Relaxed structures: Pm-3m FeRh(100) on I4/mmm WSi2(001)

5 cells of FeRh(100) on 4 of WSi2(001), with [02-1] along [100]; the film is strained by −4.0% and −4.0% in the plane and +4.4% along its normal. The learned potential PET-MAD placed the film on the substrate, for up to three pairs of terminations. DFT then relaxed up to 6 Å on each side of the interface, with the rest of the substrate held and the rest of the film rigid, and the same atoms of each slab alone.

The interface (20 Fe, 20 Rh, 24 Si and 12 W atoms), relaxed in r2SCAN+rVV10:
76
Lattice="6.4072 0 0 0 6.4072 0 0 0 36" pbc="T T F"
Si 1.607 1.6 6.54
Si 4.811 1.6 6.54
Si 1.607 4.804 6.54
Si 4.811 4.804 6.54
W 0.003 3.203 7.817
W 3.206 3.203 7.817
W 0.003 6.407 7.817
W 3.206 6.407 7.817
Si 1.605 1.6 9.067
Si 4.809 1.6 9.067
Si 1.605 4.804 9.067
Si 4.809 4.804 9.067
Si 0.001 3.203 10.372
Si 3.205 3.203 10.372
Si 0.001 6.406 10.372
Si 3.205 6.406 10.372
W 1.602 1.602 11.662
W 4.805 1.602 11.662
W 1.602 4.805 11.662
W 4.805 4.805 11.662
Si 3.211 0.016 12.991
Si 6.401 0.022 12.971
Si -0.001 3.185 12.962
Si 3.205 3.186 12.967
Si 1.632 4.82 14.249
Si 1.617 1.561 14.345
Si 4.807 4.826 14.264
Si 4.772 1.603 14.366
W 0.023 3.194 15.516
W 3.187 3.247 15.515
W 6.388 6.385 15.538
W 3.223 6.395 15.633
Si 4.809 4.61 16.746
Si 1.508 4.863 16.696
Si 6.029 1.58 17.411
Si 1.797 2.499 17.405
Fe 1.594 0.317 18.192
Fe 3.93 2.121 18.285
Fe 0.016 3.897 18.358
Fe 3.003 4.631 18.362
Fe 5.09 6.096 18.401
Rh 5.961 1.579 19.843
Rh 2.034 2.76 19.853
Rh 3.338 0.226 20.121
Rh 4.658 4.093 20.167
Rh 0.798 5.387 20.174
Fe 1.407 0.967 21.602
Fe 4.002 2.159 21.578
Fe 0.194 3.384 21.611
Fe 2.689 4.663 21.607
Fe 5.303 6.077 21.607
Rh 3.35 0.244 23.184
Rh 5.919 1.535 23.242
Rh 2.088 2.806 23.245
Rh 4.652 4.093 23.184
Rh 0.798 5.377 23.196
Fe 1.439 0.887 24.776
Fe 4.002 2.169 24.776
Fe 0.157 3.45 24.776
Fe 2.72 4.731 24.776
Fe 5.283 6.013 24.776
Rh 3.361 0.247 26.334
Rh 5.924 1.528 26.334
Rh 2.079 2.809 26.334
Rh 4.642 4.091 26.334
Rh 0.798 5.372 26.334
Fe 1.439 0.887 27.892
Fe 4.002 2.169 27.892
Fe 0.157 3.45 27.892
Fe 2.72 4.731 27.892
Fe 5.283 6.013 27.892
Rh 3.361 0.247 29.449
Rh 5.924 1.528 29.449
Rh 2.079 2.809 29.449
Rh 4.642 4.091 29.449
Rh 0.798 5.372 29.449

The strained slab of Pm-3m FeRh(100) alone (20 Fe and 20 Rh atoms), relaxed in r2SCAN+rVV10:
40
Lattice="6.4072 0 0 0 6.4072 0 0 0 24" pbc="T T F"
Fe 1.312 0.651 6.421
Fe 3.783 1.778 6.479
Fe 0.178 3.12 6.488
Fe 2.44 4.598 6.486
Fe 5.248 5.935 6.478
Rh 4.514 3.856 7.911
Rh 3.231 0.007 8.068
Rh 5.801 1.299 8.07
Rh 1.958 2.572 8.068
Rh 0.662 5.142 8.071
Fe 1.313 0.653 9.63
Fe 3.897 1.971 9.616
Fe 6.4 3.238 9.616
Fe 2.629 4.476 9.616
Fe 5.131 5.743 9.618
Rh 3.235 0.018 11.184
Rh 5.793 1.289 11.183
Rh 1.946 2.579 11.181
Rh 4.514 3.857 11.229
Rh 0.675 5.135 11.181
Fe 1.311 0.653 12.779
Fe 3.874 1.935 12.779
Fe 0.029 3.216 12.779
Fe 2.592 4.497 12.779
Fe 5.155 5.779 12.779
Rh 3.233 0.013 14.336
Rh 5.796 1.294 14.336
Rh 1.952 2.575 14.336
Rh 4.514 3.857 14.336
Rh 0.67 5.138 14.336
Fe 1.311 0.653 15.894
Fe 3.874 1.935 15.894
Fe 0.029 3.216 15.894
Fe 2.592 4.497 15.894
Fe 5.155 5.779 15.894
Rh 3.233 0.013 17.452
Rh 5.796 1.294 17.452
Rh 1.952 2.575 17.452
Rh 4.514 3.857 17.452
Rh 0.67 5.138 17.452

The interface (20 Fe, 20 Rh, 24 Si and 12 W atoms), relaxed in r2SCAN+rVV10:
76
Lattice="6.4072 0 0 0 6.4072 0 0 0 38.4" pbc="T T F"
Si 1.607 1.6 7.67
Si 4.811 1.6 7.67
Si 1.607 4.804 7.67
Si 4.811 4.804 7.67
W 0.003 3.203 8.947
W 3.206 3.203 8.947
W 0.003 6.407 8.947
W 3.206 6.407 8.947
Si 1.605 1.6 10.197
Si 4.809 1.6 10.197
Si 1.605 4.804 10.197
Si 4.809 4.804 10.197
Si 0.001 3.203 11.502
Si 3.205 3.203 11.502
Si 0.001 6.406 11.502
Si 3.205 6.406 11.502
W 1.602 1.602 12.792
W 4.805 1.602 12.792
W 1.602 4.805 12.792
W 4.805 4.805 12.792
Si 3.208 0.007 14.106
Si 6.4 0.004 14.115
Si 3.208 3.199 14.102
Si 6.405 3.197 14.111
Si 1.587 1.6 15.411
Si 1.602 4.825 15.399
Si 4.822 4.794 15.409
Si 4.812 1.591 15.455
W 3.212 0.005 16.661
W 6.4 0.01 16.703
W 3.209 3.189 16.656
W 6.398 3.199 16.695
Si 1.677 1.568 17.93
Si 1.63 4.754 17.884
Si 4.737 4.801 17.924
Si 4.826 1.768 18.249
Rh 4.143 6.323 19.612
Rh 0.317 1.123 19.724
Rh 2.961 2.523 19.654
Rh 5.546 3.69 19.763
Rh 1.634 5.033 20.067
Fe 2.327 0.603 21.323
Fe 4.82 1.812 21.329
Fe 1.018 3.038 21.349
Fe 3.612 4.38 21.338
Fe 6.049 5.692 21.335
Rh 0.355 1.171 22.939
Rh 5.496 3.735 22.935
Rh 2.937 2.472 22.97
Rh 1.641 5.033 22.96
Rh 4.194 6.313 22.972
Fe 2.273 0.546 24.518
Fe 4.856 1.822 24.521
Fe 1.002 3.104 24.511
Fe 3.567 4.388 24.518
Fe 6.127 5.66 24.512
Rh 0.362 1.181 26.11
Rh 2.925 2.463 26.11
Rh 5.487 3.744 26.11
Rh 1.643 5.026 26.11
Rh 4.206 6.307 26.11
Fe 2.284 0.541 27.668
Fe 4.847 1.822 27.668
Fe 1.002 3.103 27.668
Fe 3.565 4.385 27.668
Fe 6.128 5.666 27.668
Rh 0.362 1.181 29.225
Rh 2.925 2.463 29.225
Rh 5.487 3.744 29.225
Rh 1.643 5.026 29.225
Rh 4.206 6.307 29.225
Fe 2.284 0.541 30.783
Fe 4.847 1.822 30.783
Fe 1.002 3.103 30.783
Fe 3.565 4.385 30.783
Fe 6.128 5.666 30.783

The strained slab of Pm-3m FeRh(100) alone (20 Fe and 20 Rh atoms), relaxed in r2SCAN+rVV10:
40
Lattice="6.4072 0 0 0 6.4072 0 0 0 24" pbc="T T F"
Rh 0.343 1.138 6.609
Rh 2.906 2.419 6.609
Rh 5.469 3.701 6.609
Rh 1.625 4.982 6.609
Rh 4.188 6.264 6.609
Fe 2.266 0.497 8.023
Fe 4.828 1.779 8.023
Fe 0.984 3.06 8.023
Fe 3.547 4.342 8.023
Fe 6.11 5.623 8.023
Rh 0.344 1.139 9.637
Rh 2.906 2.421 9.637
Rh 5.47 3.701 9.637
Rh 1.625 4.983 9.637
Rh 4.188 6.264 9.636
Fe 2.266 0.497 11.188
Fe 4.828 1.779 11.188
Fe 0.984 3.06 11.188
Fe 3.547 4.342 11.188
Fe 6.11 5.623 11.188
Rh 0.343 1.138 12.779
Rh 2.906 2.42 12.779
Rh 5.469 3.701 12.779
Rh 1.625 4.982 12.779
Rh 4.188 6.264 12.779
Fe 2.266 0.497 14.336
Fe 4.829 1.779 14.336
Fe 0.984 3.06 14.336
Fe 3.547 4.342 14.336
Fe 6.11 5.623 14.336
Rh 0.343 1.138 15.894
Rh 2.906 2.42 15.894
Rh 5.469 3.701 15.894
Rh 1.625 4.982 15.894
Rh 4.188 6.264 15.894
Fe 2.266 0.497 17.452
Fe 4.829 1.779 17.452
Fe 0.984 3.06 17.452
Fe 3.547 4.342 17.452
Fe 6.11 5.623 17.452
